Relaxed crystal structures

Ni2GaAs (Pmn21), relaxed in PBEsol:
{"group": "Pmn2_1", "cell": {"a": 3.425, "b": 5.369, "c": 5.728}, "sites": [["Ni", "2a", 0, 0.7464, 0.19], ["Ni", "2a", 0, 0.2702, 0.3147], ["Ga", "2a", 0, 0.9471, 0.5963], ["As", "2a", 0, 0.4286, 0.921]]}

Ni2SiAs (Pmn21), relaxed in r2SCAN:
{"group": "Pmn2_1", "cell": {"a": 3.499, "b": 5.027, "c": 5.973}, "sites": [["Ni", "2a", 0, 0.7631, 0.2], ["Ni", "2a", 0, 0.2481, 0.2655], ["Si", "2a", 0, 0.9614, 0.5677], ["As", "2a", 0, 0.4564, 0.9008]]}

Ni2GaAs (Pmc21), relaxed in r2SCAN:
{"group": "Pmc2_1", "cell": {"a": 3.532, "b": 5.788, "c": 5.262}, "sites": [["Ni", "2a", 0, 0.9467, 0.005], ["Ni", "2b", 0.5, 0.556, 0.9892], ["Ga", "2a", 0, 0.347, 0.1917], ["As", "2b", 0.5, 0.1695, 0.8055]]}
